Relaxed structures from a DFT study of As on B's site at the coherent twin boundary on (111) in BN (F-43m)

They can include metastable forms and reference structures, such as a clean host or a free molecule. Learned potentials proposed many of the starting structures, and made any amorphous part.

A guest at one site (AsB191N192), relaxed in r2SCAN:
384
Lattice="7.6573 -4.4209 0 0 8.8419 0 0 0 33.382" pbc="T T T"
N 3.828 -2.211 1.538
N 6.381 -2.211 1.538
N 0 0 1.538
N 2.552 0 1.538
N 5.104 0 1.538
N 1.276 2.21 1.538
N 3.828 2.21 1.538
N 6.38 2.21 1.538
N 0 4.421 1.538
N 2.552 4.421 1.538
N 5.104 4.421 1.538
N 1.276 6.632 1.538
B 5.105 -2.948 2.058
B 1.276 -0.737 2.059
B 3.828 -0.737 2.058
B 6.381 -0.737 2.058
B 0 1.473 2.059
B 2.552 1.473 2.059
B 5.104 1.473 2.058
B 1.276 3.684 2.058
B 3.828 3.684 2.058
B 6.381 3.684 2.058
B 0 5.895 2.058
B 2.552 5.895 2.058
N 5.105 -2.948 3.619
N 1.276 -0.737 3.621
N 3.828 -0.737 3.62
N 6.381 -0.737 3.619
N 0 1.473 3.621
N 2.552 1.473 3.621
N 5.104 1.473 3.619
N 1.276 3.684 3.62
N 3.828 3.684 3.619
N 6.381 3.684 3.62
N 0 5.895 3.619
N 2.552 5.895 3.619
B 6.381 -3.684 4.141
B 2.552 -1.473 4.141
B 5.104 -1.474 4.139
B 1.276 0.737 4.142
B 3.828 0.737 4.141
B 6.381 0.737 4.139
B 0 2.947 4.141
B 2.552 2.947 4.141
B 5.104 2.947 4.139
B 1.276 5.158 4.139
B 3.828 5.158 4.139
B -0.001 7.368 4.141
N 6.38 -3.684 5.703
N 2.552 -1.474 5.703
N 5.104 -1.474 5.7
N 1.276 0.737 5.705
N 3.828 0.737 5.703
N 6.381 0.737 5.699
N 0 2.947 5.703
N 2.552 2.947 5.703
N 5.104 2.947 5.7
N 1.276 5.158 5.7
N 3.828 5.158 5.699
N -0.001 7.368 5.703
B 7.656 -4.421 6.225
B 6.38 -2.21 6.221
B 2.552 0 6.225
B 5.106 0 6.22
B 7.656 0.001 6.22
B 1.276 2.211 6.225
B 3.829 2.211 6.221
B 6.38 2.209 6.22
B 2.553 4.422 6.22
B 5.103 4.421 6.22
B 1.276 6.63 6.221
B 3.829 6.63 6.22
N 6.379 -2.21 7.781
N 2.554 -0.001 7.789
N 5.108 -0.001 7.781
N 7.655 0.003 7.781
N 1.276 2.213 7.789
N 3.83 2.211 7.781
N 6.378 2.208 7.781
N 2.553 4.424 7.781
N 5.101 4.42 7.781
N 7.654 4.419 7.789
N 1.276 6.629 7.781
N 3.83 6.628 7.781
B 7.651 -2.944 8.31
B 3.839 -0.743 8.305
B 6.384 -0.737 8.308
B 2.558 1.477 8.31
B 5.103 1.471 8.308
B 7.655 1.476 8.308
B 1.276 3.696 8.305
B 3.825 3.684 8.308
B 6.37 3.678 8.305
B 2.554 5.897 8.308
B 5.106 5.892 8.308
B 1.276 8.098 8.31
N 7.639 -2.937 9.885
N 3.854 -0.752 9.868
N 6.388 -0.736 9.888
N 2.57 1.484 9.885
N 5.101 1.466 9.888
N 7.652 1.48 9.888
N 1.276 3.713 9.868
N 3.82 3.685 9.888
N 6.355 3.669 9.868
N 2.557 5.901 9.888
N 5.107 5.887 9.888
N 1.276 8.085 9.885
B 6.381 -2.211 10.413
B 2.579 -0.016 10.401
B 5.12 -0.007 10.41
B 7.655 0.017 10.41
B 1.276 2.241 10.401
B 3.828 2.21 10.413
B 6.367 2.2 10.41
B 2.554 4.438 10.41
B 5.089 4.414 10.41
B 7.63 4.405 10.401
B 1.276 6.632 10.413
B 3.842 6.621 10.41
N 6.397 -2.22 11.988
N 2.837 -0.165 12.001
N 5.162 -0.016 11.984
N 7.642 0.057 11.984
N 3.812 2.201 11.988
N 6.338 2.168 11.984
N 1.276 2.539 12.001
N 7.372 4.256 12.001
N 5.047 4.405 11.984
N 2.567 4.478 11.984
N 1.276 6.65 11.988
N 3.87 6.589 11.984
As 1.276 0.737 12.141
B 5.128 -1.487 12.508
B 7.638 -1.377 12.53
B 3.921 0.705 12.53
B 6.381 0.737 12.503
B 5.081 2.934 12.508
B 7.583 2.882 12.53
B 2.571 3.044 12.53
B 6.287 5.126 12.53
B 1.276 5.185 12.508
B 3.828 5.158 12.503
B 2.626 7.303 12.53
N 5.108 -1.476 14.079
N 7.649 -1.457 14.086
N 1.276 0.737 14.097
N 3.846 0.735 14.086
N 6.381 0.737 14.084
N 5.1 2.945 14.079
N 7.646 2.933 14.086
N 2.559 2.964 14.086
N 1.276 5.162 14.079
N 3.828 5.158 14.084
N 6.362 5.156 14.086
N 2.563 7.353 14.086
B 7.644 -2.94 14.594
B 3.836 -0.741 14.604
B 6.376 -0.732 14.609
B 2.565 1.481 14.594
B 5.111 1.475 14.609
B 7.654 1.468 14.609
B 1.276 3.693 14.604
B 3.832 3.689 14.609
B 6.373 3.68 14.604
B 2.554 5.888 14.609
B 5.098 5.895 14.609
B 1.276 8.09 14.594
N 5.102 -2.946 16.169
N 7.654 -2.946 16.159
N 3.83 -0.738 16.166
N 6.378 -0.736 16.169
N 2.555 1.475 16.159
N 5.107 1.475 16.169
N 1.276 3.686 16.166
N 3.83 3.685 16.169
N 6.379 3.683 16.166
N -0.001 5.892 16.169
N 2.552 5.892 16.169
N 1.276 8.102 16.159
B 6.378 -2.209 16.686
B 2.553 -0.001 16.681
B 5.104 0.001 16.689
B 7.656 0 16.689
B 1.276 2.211 16.681
B 3.83 2.212 16.686
B 6.381 2.21 16.689
B 2.553 4.421 16.689
B 5.104 4.421 16.689
B 7.656 4.42 16.681
B 1.276 6.629 16.686
B 3.828 6.631 16.689
N 3.828 -2.21 18.249
N 6.381 -2.211 18.248
N 0 0 18.244
N 2.552 0 18.244
N 5.104 0 18.249
N 1.276 2.21 18.244
N 3.828 2.21 18.248
N 6.381 2.211 18.249
N -0.001 4.42 18.249
N 2.552 4.42 18.249
N 5.105 4.421 18.249
N 1.276 6.632 18.248
B 6.381 -3.684 18.768
B 2.552 -1.473 18.768
B 5.104 -1.474 18.769
B 1.276 0.737 18.765
B 3.828 0.737 18.768
B 6.381 0.737 18.769
B 0 2.947 18.768
B 2.552 2.947 18.768
B 5.104 2.947 18.769
B 1.276 5.158 18.769
B 3.828 5.158 18.769
B 0 7.368 18.768
N 6.381 -3.684 20.329
N 2.552 -1.473 20.329
N 5.105 -1.474 20.33
N 1.276 0.737 20.328
N 3.828 0.737 20.329
N 6.381 0.737 20.33
N 0 2.947 20.329
N 2.552 2.947 20.329
N 5.104 2.947 20.33
N 1.276 5.158 20.33
N 3.828 5.158 20.33
N 0 7.369 20.329
B 1.276 -0.737 20.849
B 3.828 -0.737 20.85
B 0 1.473 20.849
B 2.552 1.473 20.849
B 1.276 3.684 20.85
B 6.381 3.684 20.85
B 5.105 -2.948 20.85
B 6.381 -0.737 20.85
B 5.104 1.473 20.85
B 3.828 3.684 20.85
B 0 5.895 20.85
B 2.552 5.895 20.85
N 5.104 -2.947 22.411
N 1.276 -0.737 22.411
N 3.828 -0.737 22.411
N 6.381 -0.737 22.411
N 0 1.473 22.411
N 2.552 1.473 22.411
N 5.104 1.473 22.411
N 1.276 3.684 22.411
N 3.828 3.684 22.411
N 6.381 3.684 22.411
N -0.001 5.895 22.411
N 2.552 5.895 22.411
B 3.828 -2.211 22.931
B 6.381 -2.211 22.931
B 0 0 22.931
B 2.552 0 22.931
B 5.104 0 22.931
B 1.276 2.21 22.931
B 3.828 2.21 22.931
B 6.38 2.21 22.931
B 0 4.421 22.931
B 2.552 4.421 22.931
B 5.104 4.421 22.931
B 1.276 6.631 22.931
N 3.828 -2.211 24.492
N 6.381 -2.211 24.492
N -0.001 0 24.492
N 2.552 0 24.492
N 5.104 0 24.492
N 1.276 2.21 24.492
N 3.828 2.21 24.492
N 6.381 2.21 24.492
N -0.001 4.421 24.492
N 2.552 4.421 24.492
N 5.104 4.421 24.492
N 1.276 6.631 24.492
B 6.381 -3.684 25.017
B 2.552 -1.474 25.017
B 5.104 -1.474 25.017
B 1.276 0.737 25.017
B 3.828 0.737 25.017
B 6.381 0.737 25.017
B 0 2.947 25.017
B 2.552 2.947 25.017
B 5.104 2.947 25.017
B 1.276 5.158 25.017
B 3.828 5.158 25.017
B -0.001 7.368 25.017
N 6.381 -3.684 26.591
N 2.552 -1.474 26.591
N 5.104 -1.474 26.591
N 1.276 0.737 26.591
N 3.828 0.737 26.591
N 6.381 0.737 26.591
N -0.001 2.947 26.591
N 2.552 2.947 26.591
N 5.104 2.947 26.591
N 1.276 5.158 26.591
N 3.828 5.158 26.591
N -0.001 7.368 26.591
B 3.828 -2.211 27.114
B 6.381 -2.211 27.114
B -0.001 0 27.114
B 2.552 0 27.114
B 5.104 0 27.114
B 1.276 2.21 27.114
B 3.828 2.21 27.114
B 6.381 2.21 27.114
B -0.001 4.421 27.114
B 2.552 4.421 27.114
B 5.104 4.421 27.114
B 1.276 6.631 27.114
N 3.828 -2.211 28.675
N 6.381 -2.211 28.675
N -0.001 0 28.675
N 2.552 0 28.675
N 5.104 0 28.675
N 1.276 2.21 28.675
N 3.828 2.21 28.675
N 6.381 2.21 28.675
N -0.001 4.421 28.675
N 2.552 4.421 28.675
N 5.104 4.421 28.675
N 1.276 6.631 28.675
B 5.104 -2.947 29.195
B 1.276 -0.737 29.195
B 3.828 -0.737 29.195
B 6.381 -0.737 29.195
B -0.001 1.474 29.195
B 2.552 1.474 29.195
B 5.104 1.474 29.195
B 1.276 3.684 29.195
B 3.828 3.684 29.195
B 6.381 3.684 29.195
B -0.001 5.894 29.195
B 2.552 5.894 29.195
N 5.104 -2.947 30.756
N 1.276 -0.737 30.756
N 3.828 -0.737 30.756
N 6.381 -0.737 30.756
N -0.001 1.474 30.756
N 2.552 1.474 30.756
N 5.104 1.474 30.756
N 1.276 3.684 30.756
N 3.828 3.684 30.756
N 6.381 3.684 30.756
N -0.001 5.894 30.756
N 2.552 5.894 30.756
B 6.381 -3.684 31.277
B 2.552 -1.474 31.277
B 5.104 -1.474 31.277
B 1.276 0.737 31.277
B 3.828 0.737 31.277
B 6.381 0.737 31.277
B 0 2.947 31.277
B 2.552 2.947 31.277
B 5.104 2.947 31.277
B 1.276 5.158 31.277
B 3.828 5.158 31.277
B -0.001 7.368 31.277
N 6.381 -3.684 32.838
N 2.552 -1.474 32.838
N 5.104 -1.474 32.838
N 1.276 0.737 32.838
N 3.828 0.737 32.838
N 6.381 0.737 32.838
N 0 2.947 32.838
N 2.552 2.947 32.838
N 5.104 2.947 32.838
N 1.276 5.158 32.838
N 3.828 5.158 32.838
N -0.001 7.368 32.838
B 3.828 -2.211 33.359
B 6.381 -2.211 33.359
B 0 0 33.359
B 2.552 0 33.359
B 5.104 0 33.359
B 1.276 2.21 33.359
B 3.828 2.21 33.359
B 6.381 2.21 33.359
B 0 4.421 33.359
B 2.552 4.421 33.359
B 5.104 4.421 33.359
B 1.276 6.631 33.359

A guest at one site (AsB191N192), relaxed in r2SCAN:
384
Lattice="7.6573 -4.4209 0 0 8.8419 0 0 0 33.382" pbc="T T T"
N 3.834 -2.206 1.533
N 6.387 -2.206 1.533
N 0.005 0.004 1.533
N 2.558 0.004 1.533
N 5.11 0.004 1.533
N 1.281 2.214 1.533
N 3.834 2.214 1.533
N 6.386 2.215 1.533
N 0.005 4.425 1.533
N 2.558 4.425 1.533
N 5.11 4.425 1.533
N 1.282 6.636 1.533
B 5.111 -2.943 2.051
B 1.282 -0.732 2.052
B 3.834 -0.732 2.052
B 6.387 -0.732 2.051
B 0.006 1.478 2.052
B 2.558 1.478 2.052
B 5.11 1.478 2.052
B 1.282 3.688 2.052
B 3.835 3.688 2.052
B 6.387 3.688 2.052
B 0.006 5.899 2.051
B 2.558 5.899 2.051
N 5.113 -2.942 3.611
N 1.284 -0.731 3.612
N 3.836 -0.731 3.612
N 6.389 -0.731 3.611
N 0.008 1.479 3.612
N 2.56 1.479 3.612
N 5.112 1.479 3.612
N 1.284 3.689 3.612
N 3.837 3.689 3.612
N 6.389 3.689 3.613
N 0.008 5.9 3.611
N 2.561 5.9 3.611
B 6.389 -3.678 4.131
B 2.561 -1.468 4.131
B 5.114 -1.468 4.13
B 1.284 0.742 4.132
B 3.837 0.743 4.131
B 6.389 0.744 4.129
B 0.008 2.953 4.131
B 2.561 2.953 4.131
B 5.113 2.953 4.131
B 1.285 5.164 4.13
B 3.838 5.163 4.129
B 0.008 7.374 4.131
N 6.391 -3.678 5.692
N 2.563 -1.468 5.691
N 5.116 -1.467 5.689
N 1.286 0.743 5.692
N 3.839 0.744 5.692
N 6.391 0.746 5.688
N 0.009 2.955 5.691
N 2.563 2.954 5.692
N 5.115 2.954 5.693
N 1.287 5.165 5.69
N 3.841 5.164 5.688
N 0.01 7.375 5.692
B 3.841 -2.206 6.207
B 6.391 -2.203 6.21
B 0.01 0.007 6.211
B 2.563 0.007 6.211
B 5.118 0.009 6.207
B 1.287 2.218 6.211
B 3.839 2.217 6.213
B 6.391 2.218 6.211
B 0.009 4.431 6.207
B 2.566 4.43 6.207
B 5.116 4.427 6.211
B 1.287 6.638 6.21
N 3.844 -2.208 7.763
N 6.392 -2.203 7.771
N 0.01 0.007 7.771
N 2.567 0.005 7.77
N 5.124 0.009 7.764
N 1.287 2.222 7.77
N 3.84 2.218 7.776
N 6.391 2.22 7.775
N 0.009 4.435 7.763
N 2.569 4.434 7.764
N 5.117 4.427 7.775
N 1.288 6.638 7.771
B 5.119 -2.944 8.296
B 1.286 -0.733 8.29
B 3.859 -0.738 8.278
B 6.397 -0.728 8.294
B 0.007 1.481 8.29
B 2.564 1.481 8.298
B 5.117 1.481 8.3
B 1.289 3.713 8.278
B 3.84 3.693 8.3
B 6.392 3.691 8.3
B 0.009 5.906 8.296
B 2.567 5.905 8.294
N 3.877 -0.75 9.828
N 1.288 3.734 9.828
N 5.121 -2.949 9.874
N 1.287 -0.739 9.863
N 6.4 -0.727 9.874
N 0.003 1.486 9.863
N 2.56 1.479 9.879
N 5.118 1.48 9.878
N 3.84 3.694 9.878
N 6.395 3.693 9.881
N 0.006 5.911 9.874
N 2.569 5.907 9.874
B 2.602 -0.051 10.332
B 1.256 2.28 10.332
B 3.855 -2.218 10.394
B 6.388 -2.203 10.4
B 0.017 0.011 10.396
B 5.129 0.004 10.397
B 3.84 2.218 10.402
B 6.39 2.222 10.409
B 0.006 4.449 10.394
B 2.567 4.441 10.397
B 5.118 4.424 10.409
B 1.285 6.635 10.4
N 2.734 -0.215 11.812
N 1.18 2.477 11.812
N 6.377 -2.202 11.972
N 5.139 0.002 11.972
N 7.639 0.056 11.974
N 3.84 2.218 11.958
N 6.383 2.224 11.98
N 5.117 4.417 11.98
N 7.644 4.414 11.973
N 2.571 4.451 11.972
N 1.281 6.625 11.972
N 3.867 6.589 11.974
B 6.378 -3.674 12.514
B 5.112 -1.478 12.502
B 7.607 -1.397 12.469
B 3.858 0.725 12.492
B 6.383 0.76 12.502
B 2.556 2.98 12.492
B 5.11 2.951 12.5
B 3.848 5.149 12.502
B 1.275 5.168 12.502
B 2.593 7.288 12.469
B 0.006 7.362 12.514
As 1.565 0.905 12.632
N 5.097 -1.481 14.073
N 7.649 -1.482 14.071
N 3.829 0.716 14.087
N 6.372 0.732 14.076
N 5.09 2.94 14.075
N 7.639 2.929 14.088
N 2.534 2.96 14.087
N 1.265 5.156 14.073
N 3.819 5.154 14.076
N 6.355 5.153 14.088
N 2.54 7.367 14.072
N 1.157 0.669 14.393
B 3.822 -0.746 14.604
B 6.369 -0.742 14.599
B 2.544 1.47 14.639
B 5.097 1.463 14.605
B 7.642 1.46 14.603
B 1.264 3.684 14.604
B 3.814 3.684 14.606
B 6.361 3.674 14.606
B 2.541 5.888 14.599
B 5.084 5.89 14.603
B 7.588 -2.957 14.69
B 1.232 8.051 14.69
N 7.611 -2.936 16.229
N 3.814 -0.746 16.172
N 6.363 -0.742 16.17
N 2.55 1.473 16.205
N 5.092 1.468 16.172
N 7.643 1.46 16.174
N 1.26 3.677 16.172
N 3.817 3.677 16.172
N 6.366 3.677 16.173
N 2.538 5.883 16.17
N 5.085 5.89 16.174
N 1.262 8.06 16.229
B 6.351 -2.208 16.719
B 2.542 -0.014 16.712
B 5.09 -0.005 16.691
B 7.641 -0.009 16.693
B 1.258 2.21 16.712
B 3.82 2.206 16.705
B 6.368 2.201 16.694
B 2.539 4.412 16.691
B 5.089 4.415 16.694
B 7.635 4.409 16.72
B 1.263 6.606 16.719
B 3.811 6.623 16.693
N 6.357 -2.212 18.273
N 2.541 -0.009 18.268
N 5.09 -0.006 18.258
N 7.642 -0.009 18.259
N 1.262 2.206 18.268
N 3.82 2.206 18.265
N 6.369 2.203 18.258
N 2.539 4.412 18.258
N 5.091 4.415 18.258
N 7.64 4.412 18.272
N 1.262 6.612 18.273
N 3.813 6.624 18.259
B 5.087 -1.478 18.785
B 7.641 -1.479 18.785
B 1.263 0.73 18.785
B 3.817 0.731 18.782
B 6.367 0.73 18.778
B 2.541 2.942 18.782
B 5.094 2.942 18.781
B 7.643 2.936 18.786
B 1.263 5.145 18.785
B 3.815 5.151 18.778
B 6.364 5.153 18.786
B 2.539 7.358 18.785
N 5.09 -1.478 20.344
N 7.644 -1.479 20.344
N 1.264 0.731 20.344
N 3.818 0.732 20.343
N 6.369 0.731 20.34
N 2.542 2.942 20.343
N 5.095 2.942 20.342
N 7.645 2.94 20.344
N 1.264 5.148 20.344
N 3.817 5.152 20.34
N 6.368 5.152 20.344
N 2.54 7.361 20.344
B 7.645 -2.953 20.862
B 3.817 -0.742 20.863
B 6.368 -0.742 20.862
B 2.542 1.468 20.862
B 5.094 1.468 20.861
B 7.646 1.466 20.862
B 1.265 3.678 20.863
B 3.818 3.679 20.861
B 6.37 3.678 20.863
B 2.541 5.888 20.862
B 5.092 5.89 20.862
B 1.265 8.099 20.862
N 7.647 -2.952 22.422
N 3.818 -0.741 22.423
N 6.371 -0.741 22.422
N 2.543 1.469 22.422
N 5.096 1.469 22.422
N 7.648 1.468 22.422
N 1.267 3.679 22.423
N 3.819 3.68 22.422
N 6.372 3.68 22.423
N 2.543 5.889 22.422
N 5.095 5.89 22.422
N 1.267 8.1 22.422
B 6.372 -2.215 22.941
B 2.543 -0.004 22.941
B 5.096 -0.004 22.941
B 7.648 -0.005 22.941
B 1.267 2.206 22.941
B 3.82 2.206 22.94
B 6.372 2.206 22.941
B 2.544 4.416 22.941
B 5.096 4.417 22.941
B 7.648 4.417 22.941
B 1.267 6.627 22.941
B 3.819 6.627 22.941
N 6.374 -2.214 24.501
N 2.545 -0.003 24.501
N 5.098 -0.003 24.501
N 7.65 -0.003 24.501
N 1.269 2.207 24.501
N 3.822 2.207 24.5
N 6.374 2.207 24.501
N 2.545 4.418 24.501
N 5.098 4.418 24.501
N 7.65 4.418 24.501
N 1.269 6.628 24.501
N 3.821 6.628 24.501
B 5.098 -1.476 25.024
B 7.651 -1.477 25.024
B 1.27 0.734 25.024
B 3.822 0.734 25.024
B 6.375 0.734 25.024
B 2.546 2.944 25.024
B 5.098 2.944 25.024
B 7.651 2.944 25.024
B 1.27 5.155 25.024
B 3.822 5.155 25.024
B 6.374 5.155 25.024
B 2.546 7.365 25.024
N 5.1 -1.475 26.597
N 7.653 -1.475 26.597
N 1.272 0.735 26.597
N 3.824 0.735 26.597
N 6.377 0.735 26.597
N 2.548 2.946 26.597
N 5.1 2.946 26.597
N 7.653 2.946 26.597
N 1.272 5.156 26.597
N 3.824 5.156 26.597
N 6.377 5.156 26.597
N 2.548 7.367 26.597
B 6.377 -2.212 27.118
B 2.548 -0.001 27.118
B 5.101 -0.001 27.118
B 7.653 -0.001 27.118
B 1.272 2.209 27.118
B 3.825 2.209 27.118
B 6.377 2.209 27.118
B 2.548 4.42 27.118
B 5.101 4.42 27.118
B 7.653 4.42 27.118
B 1.272 6.63 27.118
B 3.825 6.63 27.118
N 6.379 -2.211 28.677
N 2.55 0 28.677
N 5.103 0 28.677
N 7.655 0 28.677
N 1.274 2.21 28.677
N 3.827 2.21 28.677
N 6.379 2.21 28.677
N 2.55 4.421 28.677
N 5.103 4.421 28.677
N 7.655 4.421 28.677
N 1.274 6.631 28.677
N 3.827 6.631 28.677
B 5.103 -2.947 29.197
B 7.656 -2.947 29.197
B 1.275 -0.737 29.197
B 3.827 -0.737 29.197
B 6.38 -0.737 29.197
B 2.551 1.474 29.197
B 5.103 1.474 29.197
B 7.656 1.474 29.197
B 1.275 3.684 29.197
B 3.827 3.684 29.197
B 6.38 3.684 29.197
B 2.551 5.895 29.197
N 5.105 -2.946 30.757
N 1.277 -0.736 30.757
N 3.829 -0.736 30.757
N 6.381 -0.736 30.757
N 0 1.475 30.757
N 2.553 1.475 30.757
N 5.105 1.475 30.757
N 1.277 3.685 30.757
N 3.829 3.685 30.757
N 6.381 3.685 30.757
N 0 5.896 30.757
N 2.553 5.896 30.757
B 6.382 -3.683 31.276
B 2.553 -1.472 31.276
B 5.106 -1.472 31.276
B 1.277 0.738 31.276
B 3.83 0.738 31.276
B 6.382 0.738 31.276
B 0.001 2.949 31.276
B 2.553 2.949 31.276
B 5.106 2.949 31.276
B 1.277 5.159 31.276
B 3.83 5.159 31.276
B 0.001 7.37 31.276
N 6.384 -3.682 32.836
N 2.555 -1.471 32.836
N 5.108 -1.471 32.836
N 1.279 0.739 32.836
N 3.831 0.739 32.836
N 6.384 0.739 32.836
N 0.003 2.95 32.836
N 2.555 2.95 32.836
N 5.108 2.95 32.836
N 1.279 5.16 32.836
N 3.832 5.16 32.836
N 0.003 7.371 32.836
B 3.832 -2.207 33.355
B 6.385 -2.208 33.355
B 0.003 0.003 33.355
B 2.556 0.003 33.355
B 5.108 0.003 33.355
B 1.28 2.213 33.355
B 3.832 2.213 33.355
B 6.384 2.213 33.355
B 0.004 4.424 33.355
B 2.556 4.424 33.355
B 5.108 4.424 33.355
B 1.28 6.634 33.355
